Relaxed point defects in Nb5Sb4 (I4/m)

Each is one defect in a periodic cell, named by the atoms that it adds and removes. Nearby atoms may have rearranged, and its site needn't be the most stable one. Unless it was free, the lattice is the bulk crystal's, which may come from another functional.

One interstitial O atom (Nb10OSb8), relaxed in r2SCAN with the lattice free:
19
Lattice="-0.0018 -0.0036 7.3552 5.1769 -5.1733 -5.5153 5.176 5.1779 -5.5201" pbc="T T T"
Sb 7.326 0.616 -7.384
Sb 5.763 -2.116 -5.491
Nb 8.428 -1.265 -5.534
Nb 3.854 -3.163 -3.687
Sb 7.349 0.571 -3.663
Nb 6.502 3.22 -3.669
Nb 5.17 -5.13 -2.07
Sb 5.725 -2.139 -1.856
Sb 4.594 2.173 -1.864
Nb 8.377 -1.294 -1.825
Nb 1.929 1.322 -1.821
O 5.178 -5.149 0.002
Nb 3.884 -3.222 -0.001
Sb 3.031 -0.559 0.028
Nb 6.471 3.276 0.001
Nb 0.011 0.01 0.235
Nb 1.978 1.348 1.825
Sb 4.63 2.192 1.856
Sb 3.006 -0.518 3.663
